Relaxed structures from a DFT study of Sn(NMe2)4 adsorbed on hydroxylated bixbyite Y2O3(111), with 3.1 bridging OH per nm²

They can include metastable forms and reference structures, such as a clean host or a free molecule. Learned potentials proposed many of the starting structures, and made any amorphous part.

A slab (C8H36N4O78SnY48), relaxed in r2SCAN+rVV10 with the first 49 atoms held:
175
Lattice="14.9658 0 0 -7.4829 12.9608 0 0 0 35" pbc="T T F"
H -1.825 3.313 5.002
H 5.525 9.718 5.001
H -3.696 12.884 5
H 0.259 6.599 5.153
H -1.896 9.438 5.152
H 1.629 9.884 5.155
O -1.912 3.443 5.949
O 5.454 9.578 5.948
O -3.539 12.895 5.947
O 0.044 6.606 6.089
O -1.782 9.615 6.089
O 1.737 9.692 6.09
O 3.625 6.319 6.573
O -3.821 6.657 6.573
O 0.195 12.936 6.573
O 10.947 0.073 6.771
O 9.253 3.142 6.771
O 2.075 3.438 6.77
O 5.58 3.372 6.772
O 7.615 6.438 6.772
O 9.425 9.44 6.77
Y -1.958 5.545 7.085
Y 3.656 8.487 7.086
Y -1.699 11.879 7.085
Y 3.739 2.058 7.239
Y 7.326 2.067 7.162
Y 11.31 2.204 7.24
Y 9.509 5.306 7.162
Y 5.612 5.577 7.162
Y 7.397 8.688 7.24
Y 1.765 5.472 7.426
Y -0.001 8.637 7.362
Y -3.624 8.691 7.426
Y 1.857 11.748 7.427
Y 0.221 2.395 7.503
Y -5.519 11.567 7.505
Y 5.295 11.95 7.504
O 1.839 0.818 7.775
O 13.335 1.179 7.775
O 7.274 10.954 7.776
O 5.481 0.798 8.087
O 11.531 4.343 8.086
O -0.264 4.528 8.118
O 5.435 7.81 8.087
O 3.69 10.464 8.118
O -3.429 10.92 8.118
O -1.657 7.545 8.301
O 1.773 7.75 8.301
O -0.12 10.617 8.302
O 7.585 2.32 9.318
O 5.718 5.251 9.31
O 9.181 5.413 9.325
O 11.013 1.931 9.487
O 3.64 2.444 9.472
O 7.796 8.573 9.498
O 2.052 5.16 9.633
O 1.985 12.161 9.644
O 0.232 2.14 9.726
O -4.045 8.595 9.659
O -5.733 11.685 9.726
O 5.502 12.081 9.725
Y 2.103 0.944 10.106
Y 13.09 1.339 10.094
Y 7.255 10.663 10.098
Y 5.621 1.344 10.186
Y 10.99 4.202 10.208
Y 5.865 7.417 10.195
Y 0.014 4.316 10.307
Y -3.736 10.787 10.31
Y 3.724 10.808 10.31
Y 7.492 4.328 10.386
Y 9.129 1.223 10.509
Y 3.978 4.445 10.475
Y 1.888 7.295 10.524
Y -2.108 7.665 10.547
Y 0.216 10.92 10.528
Y 9.361 7.279 10.567
O -0.21 6.481 10.899
O 1.972 9.52 10.901
O -1.761 9.887 10.909
O 4.03 0.026 11.007
O 12.941 3.459 10.973
O 5.478 9.467 10.981
O 7.186 0.041 11.173
O 11.316 6.19 11.238
O 3.957 6.702 11.186
O 5.765 3.242 11.365
O 7.405 6.327 11.442
O 9.275 3.435 11.464
O 13.177 0.849 12.335
O 1.641 1.1 12.348
O 7.631 10.996 12.327
O 0.296 4.087 12.498
O -4.086 10.664 12.493
O 3.751 11.146 12.515
O 9.53 0.829 12.618
O 3.428 4.284 12.58
O 9.509 7.769 12.725
O 1.662 7.463 12.835
O 0.183 10.621 12.848
O -1.798 7.792 12.886
Y -0.164 6.212 13.124
Y 2.168 9.657 13.141
Y -1.746 3.126 13.157
Y 5.595 9.883 13.169
Y -2.002 10.007 13.155
Y -3.878 12.898 13.205
Y 7.482 12.956 13.279
Y 3.655 6.436 13.408
Y 0.058 12.866 13.399
Y 5.419 3.316 13.509
Y 11.322 0.136 13.578
Y 9.31 2.959 13.633
Y 1.946 3.073 13.568
Y -3.629 6.63 13.571
Y 9.176 9.745 13.552
O -2.024 5.164 13.734
Y 7.608 6.62 13.652
O 7.269 2.11 13.778
O 5.694 5.478 13.947
O 4.013 8.577 13.874
O -1.972 12.127 13.875
O 7.231 8.719 13.988
O 3.797 1.957 14.098
O 11.374 2.306 14.114
O 9.389 5.254 14.276
O -0.051 2.028 14.554
O -3.737 8.925 14.642
O 5.742 11.903 14.556
O -5.713 11.967 14.563
O 1.827 5.225 14.675
O 2.027 11.945 14.696
H -0.3 2.037 15.482
H 5.848 11.676 15.483
H -5.571 12.161 15.493
H 1.749 5.352 15.624
H -3.513 8.932 15.575
H 1.963 11.781 15.641
H 11.969 3.976 15.81
H 6.816 3.954 15.946
H 9.436 8.26 16.02
N 8.789 3.235 16.151
H -1.661 5.062 16.176
N 11.397 5.98 16.222
N 7.936 6.796 16.24
H 6.942 2.223 16.28
H 5.963 7.477 16.338
H 7.796 8.884 16.254
C -2.693 4.812 16.445
Sn 9.395 5.26 16.425
H 9.085 1.186 16.452
C 7.37 3.202 16.521
H 6.132 5.745 16.589
C 8.501 8.106 16.569
H 10.536 2.173 16.677
C 6.588 6.707 16.81
C 9.459 2.143 16.852
H -2.171 7.329 17.028
C -3.196 6.978 17.223
H -3.862 7.841 17.205
H 12.262 4.499 17.497
H 7.22 3.411 17.591
H 8.714 8.244 17.639
H 9.257 2.139 17.931
H 6.559 6.869 17.896
H -3.213 6.58 18.246
N 9.37 5.11 18.541
H 10.737 3.503 18.632
H 8.164 6.785 18.937
C 10.316 4.286 19.259
C 8.917 6.165 19.413
H 11.164 4.866 19.672
H 9.734 6.83 19.757
H 9.832 3.794 20.12
H 8.459 5.742 20.323

A slab (C8H36N4O78SnY48), relaxed in r2SCAN+rVV10 with the first 49 atoms held:
175
Lattice="14.9658 0 0 -7.4829 12.9608 0 0 0 35" pbc="T T F"
H -1.825 3.313 5.002
H 5.525 9.718 5.001
H -3.696 12.884 5
H 0.259 6.599 5.153
H -1.896 9.438 5.152
H 1.629 9.884 5.155
O -1.912 3.443 5.949
O 5.454 9.578 5.948
O -3.539 12.895 5.947
O 0.044 6.606 6.089
O -1.782 9.615 6.089
O 1.737 9.692 6.09
O 3.625 6.319 6.573
O -3.821 6.657 6.573
O 0.195 12.936 6.573
O 10.947 0.073 6.771
O 9.253 3.142 6.771
O 2.075 3.438 6.77
O 5.58 3.372 6.772
O 7.615 6.438 6.772
O 9.425 9.44 6.77
Y -1.958 5.545 7.085
Y 3.656 8.487 7.086
Y -1.699 11.879 7.085
Y 3.739 2.058 7.239
Y 7.326 2.067 7.162
Y 11.31 2.204 7.24
Y 9.509 5.306 7.162
Y 5.612 5.577 7.162
Y 7.397 8.688 7.24
Y 1.765 5.472 7.426
Y -0.001 8.637 7.362
Y -3.624 8.691 7.426
Y 1.857 11.748 7.427
Y 0.221 2.395 7.503
Y -5.519 11.567 7.505
Y 5.295 11.95 7.504
O 1.839 0.818 7.775
O 13.335 1.179 7.775
O 7.274 10.954 7.776
O 5.481 0.798 8.087
O 11.531 4.343 8.086
O -0.264 4.528 8.118
O 5.435 7.81 8.087
O 3.69 10.464 8.118
O -3.429 10.92 8.118
O -1.657 7.545 8.301
O 1.773 7.75 8.301
O -0.12 10.617 8.302
O 7.586 2.32 9.318
O 5.719 5.25 9.31
O 9.182 5.412 9.324
O 11.013 1.931 9.486
O 3.639 2.443 9.471
O 7.795 8.574 9.497
O 2.052 5.16 9.632
O 1.987 12.16 9.645
O 0.233 2.141 9.726
O -4.044 8.595 9.659
O -5.733 11.685 9.726
O 5.502 12.079 9.725
Y 2.104 0.943 10.106
Y 13.091 1.338 10.092
Y 7.255 10.662 10.1
Y 5.622 1.344 10.186
Y 10.99 4.201 10.208
Y 5.864 7.417 10.195
Y 0.015 4.316 10.306
Y -3.736 10.788 10.311
Y 3.726 10.807 10.312
Y 7.494 4.328 10.389
Y 9.13 1.224 10.509
Y 3.978 4.444 10.473
Y 1.888 7.294 10.523
Y -2.11 7.666 10.547
Y 0.217 10.922 10.53
Y 9.358 7.279 10.563
O -0.212 6.483 10.898
O 1.972 9.519 10.901
O -1.759 9.888 10.911
O 4.031 0.026 11.006
O 12.943 3.459 10.969
O 5.48 9.466 10.985
O 7.187 0.043 11.176
O 11.313 6.19 11.239
O 3.956 6.701 11.184
O 5.765 3.24 11.364
O 7.404 6.329 11.439
O 9.278 3.434 11.465
O 13.182 0.847 12.332
O 1.643 1.1 12.347
O 7.631 10.993 12.327
O 0.297 4.089 12.497
O -4.082 10.663 12.495
O 3.751 11.141 12.52
O 9.532 0.829 12.616
O 3.428 4.283 12.577
O 9.503 7.766 12.72
O 1.66 7.462 12.834
O -1.803 7.793 12.888
O 0.187 10.623 12.853
Y -0.167 6.214 13.122
Y 2.169 9.651 13.138
Y -1.74 3.123 13.151
Y 5.6 9.88 13.175
Y -2.001 10.008 13.156
Y -3.876 12.898 13.205
Y 7.484 12.954 13.278
Y 3.655 6.432 13.406
Y 0.061 12.87 13.404
Y 5.421 3.317 13.506
Y 11.324 0.134 13.58
Y 9.32 2.953 13.641
Y 1.948 3.072 13.568
Y -3.641 6.622 13.559
Y 9.178 9.743 13.555
O -2.029 5.166 13.721
Y 7.61 6.623 13.656
O 7.273 2.121 13.788
O 5.694 5.477 13.939
O 4.015 8.572 13.874
O -1.969 12.128 13.877
O 7.239 8.725 14.011
O 3.799 1.958 14.097
O 11.386 2.302 14.107
O 9.39 5.243 14.283
O -0.049 2.028 14.552
O -3.758 8.91 14.644
O 5.744 11.903 14.556
O -5.709 11.968 14.562
O 1.829 5.223 14.675
O 2.022 11.979 14.709
H -0.302 2.036 15.479
H 5.852 11.678 15.484
H -5.571 12.163 15.492
H 1.752 5.352 15.624
H -3.545 8.934 15.579
H 1.958 11.813 15.653
H 11.965 3.951 15.752
H 6.854 3.71 16.098
H -1.666 5.038 16.108
H 9.441 8.217 16.141
N 8.899 3.173 16.193
N 7.908 6.768 16.202
H 5.932 7.451 16.238
H 7.153 1.989 16.32
N 11.387 5.922 16.259
C -2.683 4.764 16.409
Sn 9.381 5.246 16.436
H 7.812 8.851 16.412
C 7.501 2.987 16.606
H 6.095 5.727 16.562
H 10.77 2.344 16.699
C 6.55 6.699 16.749
H -2.175 7.43 16.672
C 8.494 8.029 16.658
H 9.393 1.248 16.87
C 9.726 2.286 17.012
C -3.085 6.995 17.118
H -3.822 7.787 17.243
H 12.323 4.394 17.443
H 7.368 3.107 17.688
H 8.686 8.034 17.742
H 6.521 6.918 17.824
H 9.652 2.512 18.085
H -2.81 6.66 18.126
H 7.211 5.19 18.627
N 9.317 5.285 18.553
H 11.376 5.053 18.933
C 8.08 5.082 19.271
C 10.416 4.973 19.432
H 8.022 4.077 19.732
H 10.35 3.951 19.852
H 7.974 5.807 20.096
H 10.439 5.661 20.295

A slab (C8H36N4O78SnY48), relaxed in r2SCAN+rVV10 with the first 49 atoms held:
175
Lattice="14.9658 0 0 -7.4829 12.9608 0 0 0 35" pbc="T T F"
H -1.825 3.313 5.002
H 5.525 9.718 5.001
H -3.696 12.884 5
H 0.259 6.599 5.153
H -1.896 9.438 5.152
H 1.629 9.884 5.155
O -1.912 3.443 5.949
O 5.454 9.578 5.948
O -3.539 12.895 5.947
O 0.044 6.606 6.089
O -1.782 9.615 6.089
O 1.737 9.692 6.09
O 3.625 6.319 6.573
O -3.821 6.657 6.573
O 0.195 12.936 6.573
O 10.947 0.073 6.771
O 9.253 3.142 6.771
O 2.075 3.438 6.77
O 5.58 3.372 6.772
O 7.615 6.438 6.772
O 9.425 9.44 6.77
Y -1.958 5.545 7.085
Y 3.656 8.487 7.086
Y -1.699 11.879 7.085
Y 3.739 2.058 7.239
Y 7.326 2.067 7.162
Y 11.31 2.204 7.24
Y 9.509 5.306 7.162
Y 5.612 5.577 7.162
Y 7.397 8.688 7.24
Y 1.765 5.472 7.426
Y -0.001 8.637 7.362
Y -3.624 8.691 7.426
Y 1.857 11.748 7.427
Y 0.221 2.395 7.503
Y -5.519 11.567 7.505
Y 5.295 11.95 7.504
O 1.839 0.818 7.775
O 13.335 1.179 7.775
O 7.274 10.954 7.776
O 5.481 0.798 8.087
O 11.531 4.343 8.086
O -0.264 4.528 8.118
O 5.435 7.81 8.087
O 3.69 10.464 8.118
O -3.429 10.92 8.118
O -1.657 7.545 8.301
O 1.773 7.75 8.301
O -0.12 10.617 8.302
O 7.56 2.32 9.298
O 5.691 5.247 9.312
O 9.178 5.4 9.301
O 11.028 1.93 9.47
O 3.635 2.449 9.487
O 7.779 8.59 9.482
O 2.064 5.166 9.649
O -4.028 8.609 9.642
O 1.989 12.143 9.641
O 0.233 2.155 9.728
O -5.746 11.679 9.738
O 5.49 12.073 9.74
Y 2.094 0.944 10.113
Y 13.098 1.347 10.104
Y 7.243 10.666 10.11
Y 5.606 1.338 10.184
Y 10.995 4.192 10.185
Y 5.841 7.416 10.195
Y 0.01 4.335 10.315
Y 7.481 4.316 10.344
Y -3.744 10.79 10.322
Y 3.704 10.786 10.335
Y 9.126 1.219 10.456
Y 3.978 4.453 10.513
Y 9.358 7.298 10.473
Y -2.083 7.688 10.539
Y 0.219 10.934 10.534
Y 1.917 7.299 10.566
O -0.192 6.503 10.924
O 1.938 9.515 10.923
O -1.758 9.914 10.92
O 4.017 0.017 11.01
O 12.934 3.48 10.992
O 5.475 9.453 11.035
O 7.181 0.063 11.172
O 11.332 6.194 11.182
O 3.986 6.711 11.258
O 5.782 3.222 11.383
O 9.266 3.402 11.375
O 7.414 6.331 11.359
O 13.2 0.88 12.325
O 1.623 1.072 12.35
O 7.586 10.954 12.368
O 9.538 0.848 12.53
O 0.278 4.108 12.502
O -4.069 10.646 12.53
O 3.436 4.289 12.625
O 9.486 7.83 12.58
O 3.725 11.071 12.558
O 1.732 7.446 12.876
O -1.821 7.809 12.852
O 0.181 10.663 12.873
Y -1.749 3.16 13.195
Y -0.175 6.232 13.158
Y 2.093 9.672 13.233
Y 5.632 9.899 13.206
Y -1.986 10.018 13.157
Y -3.885 12.887 13.218
Y 7.45 12.94 13.324
Y -3.712 6.575 13.417
Y 0.084 12.933 13.406
Y 11.324 0.162 13.529
Y 1.93 3.039 13.547
Y 9.366 3.045 13.523
Y 5.458 3.292 13.527
Y 7.676 6.537 13.495
Y 3.655 6.335 13.555
Y 9.17 9.709 13.567
O 5.753 5.451 13.831
O 7.356 2.194 13.918
O -2.035 5.202 13.866
O 9.424 5.255 13.91
O -1.956 12.154 13.866
O 3.799 1.95 14.087
O 11.364 2.324 14.06
O 7.241 8.627 14.059
O 3.979 8.683 14.276
O 5.712 11.925 14.481
O -0.053 2.027 14.557
O 1.757 5.136 14.647
O -5.705 11.953 14.565
O -3.909 8.719 14.696
O 2.019 12.202 14.674
H -0.235 8.288 15.01
H 1.147 7.185 15.259
H 5.399 11.422 15.283
H -0.298 2.04 15.486
H -5.603 12.135 15.503
H 1.746 5.179 15.605
H -3.745 8.734 15.643
H 1.924 12.025 15.609
C 0.619 8.044 15.675
H 6.06 7.228 15.839
N 1.516 9.19 15.796
H 0.091 10.751 15.951
N 4.06 6.668 16.22
H 6.693 9.255 16.171
Sn 3.55 8.739 16.346
H 5.861 5.566 16.404
C 5.499 6.592 16.527
H 0.17 7.741 16.631
C 0.817 10.213 16.578
N 4.934 10.348 16.589
H 6.952 10.911 16.712
C 6.334 10.013 16.868
H 3.557 4.786 17.024
H 1.51 10.933 17.015
C 3.365 5.852 17.212
H 2.285 6.024 17.189
H 3.478 11.733 17.238
H 5.148 12.293 17.339
H 0.267 9.783 17.423
C 4.495 11.42 17.48
H 5.714 6.909 17.561
H 6.519 9.679 17.898
H 3.689 6.069 18.238
H 1.101 8.101 18.254
N 3.096 8.747 18.412
H 4.517 11.156 18.544
C 1.89 8.218 18.993
H 5.098 9.054 18.977
C 4.153 8.712 19.393
H 2.041 7.229 19.464
H 4.322 7.699 19.803
H 1.5 8.882 19.784
H 3.921 9.36 20.256

A slab (C8H36N4O78SnY48), relaxed in r2SCAN+rVV10 with the first 49 atoms held:
175
Lattice="14.9658 0 0 -7.4829 12.9608 0 0 0 35" pbc="T T F"
H -1.825 3.313 5.002
H 5.525 9.718 5.001
H -3.696 12.884 5
H 0.259 6.599 5.153
H -1.896 9.438 5.152
H 1.629 9.884 5.155
O -1.912 3.443 5.949
O 5.454 9.578 5.948
O -3.539 12.895 5.947
O 0.044 6.606 6.089
O -1.782 9.615 6.089
O 1.737 9.692 6.09
O 3.625 6.319 6.573
O -3.821 6.657 6.573
O 0.195 12.936 6.573
O 10.947 0.073 6.771
O 9.253 3.142 6.771
O 2.075 3.438 6.77
O 5.58 3.372 6.772
O 7.615 6.438 6.772
O 9.425 9.44 6.77
Y -1.958 5.545 7.085
Y 3.656 8.487 7.086
Y -1.699 11.879 7.085
Y 3.739 2.058 7.239
Y 7.326 2.067 7.162
Y 11.31 2.204 7.24
Y 9.509 5.306 7.162
Y 5.612 5.577 7.162
Y 7.397 8.688 7.24
Y 1.765 5.472 7.426
Y -0.001 8.637 7.362
Y -3.624 8.691 7.426
Y 1.857 11.748 7.427
Y 0.221 2.395 7.503
Y -5.519 11.567 7.505
Y 5.295 11.95 7.504
O 1.839 0.818 7.775
O 13.335 1.179 7.775
O 7.274 10.954 7.776
O 5.481 0.798 8.087
O 11.531 4.343 8.086
O -0.264 4.528 8.118
O 5.435 7.81 8.087
O 3.69 10.464 8.118
O -3.429 10.92 8.118
O -1.657 7.545 8.301
O 1.773 7.75 8.301
O -0.12 10.617 8.302
O 7.573 2.316 9.313
O 5.704 5.239 9.313
O 9.17 5.396 9.313
O 11.024 1.925 9.477
O 3.64 2.446 9.477
O 7.782 8.58 9.478
O 2.046 5.155 9.645
O -4.04 8.606 9.646
O 1.992 12.151 9.646
O 0.229 2.149 9.731
O -5.735 11.684 9.732
O 5.504 12.08 9.731
Y 2.102 0.946 10.105
Y 13.092 1.343 10.105
Y 7.253 10.662 10.106
Y 5.621 1.353 10.191
Y 10.98 4.186 10.191
Y 5.846 7.412 10.192
Y 0.003 4.322 10.317
Y -3.739 10.792 10.317
Y 3.734 10.798 10.318
Y 7.483 4.317 10.399
Y 9.132 1.225 10.498
Y 3.98 4.435 10.497
Y 1.873 7.292 10.53
Y 9.335 7.291 10.498
Y -2.103 7.687 10.53
Y 0.227 10.933 10.53
O -0.224 6.486 10.908
O 1.974 9.519 10.909
O -1.753 9.906 10.91
O 4.027 0.026 11.005
O 12.928 3.47 11.004
O 5.493 9.456 11.006
O 7.187 0.056 11.186
O 11.319 6.191 11.188
O 3.94 6.704 11.187
O 5.778 3.227 11.409
O 9.279 3.387 11.408
O 7.389 6.338 11.408
O 13.187 0.858 12.339
O 1.637 1.108 12.34
O 7.626 10.985 12.34
O 0.262 4.12 12.524
O -4.045 10.67 12.524
O 3.78 11.122 12.526
O 9.54 0.817 12.598
O 3.425 4.285 12.6
O 9.483 7.848 12.601
O 1.636 7.468 12.852
O -1.832 7.803 12.852
O 0.193 10.638 12.854
Y -0.205 6.237 13.147
Y 2.179 9.659 13.148
Y -1.978 10.013 13.149
Y -1.759 3.154 13.201
Y 5.627 9.854 13.205
Y -3.868 12.903 13.203
Y 7.483 12.958 13.277
Y 3.644 6.434 13.402
Y -3.732 6.581 13.403
Y 0.087 12.895 13.402
Y 11.329 0.131 13.563
Y 9.366 3.033 13.61
Y 1.934 3.079 13.56
Y 5.432 3.329 13.605
Y 7.65 6.59 13.61
Y 9.183 9.743 13.56
O 7.339 2.164 13.911
O -2.068 5.19 13.892
O 9.416 5.269 13.921
O 5.689 5.516 13.922
O 4.017 8.569 13.892
O -1.951 12.151 13.892
O 3.771 1.953 14.117
O 11.39 2.282 14.113
O 7.29 8.717 14.118
O -0.051 2.028 14.56
O 5.75 11.897 14.561
O -5.698 11.987 14.561
O 1.836 5.224 14.692
O -3.871 8.757 14.691
O 2.035 11.944 14.696
H -0.301 2.034 15.488
H 5.869 11.68 15.489
H -5.57 12.198 15.489
H 1.735 5.351 15.639
H -3.712 8.781 15.638
H 1.973 11.797 15.643
H 6.441 1.408 16.057
N 9.208 3.238 16.22
H 10.521 4.885 16.185
N 7.561 6.354 16.218
H 5.48 6.646 16.186
H 4.719 1.531 16.326
H 11.289 3.314 16.261
N 5.712 3.362 16.251
H 4.415 5.019 16.259
H 8.685 8.1 16.302
H 8.369 1.31 16.413
H 3.639 3.438 16.379
H 9.652 6.621 16.384
H 6.432 8.097 16.418
H 10.13 1.398 16.539
C 5.686 1.939 16.633
C 10.451 3.903 16.647
C 4.493 4.035 16.718
Sn 7.496 4.323 16.75
C 6.353 7.043 16.699
C 8.728 7.087 16.722
C 9.193 1.896 16.815
H 5.835 1.755 17.705
H 10.54 3.981 17.739
H 4.416 4.146 17.807
H 6.222 6.967 17.79
H 8.746 7.183 17.815
H 9.123 1.913 17.913
N 7.568 4.255 18.807
H 9.371 5.337 18.926
H 5.769 3.215 19.128
C 8.512 5.069 19.541
C 6.449 3.888 19.645
H 8.068 6.006 19.92
H 5.866 4.758 19.994
H 8.893 4.519 20.415
H 6.807 3.362 20.543
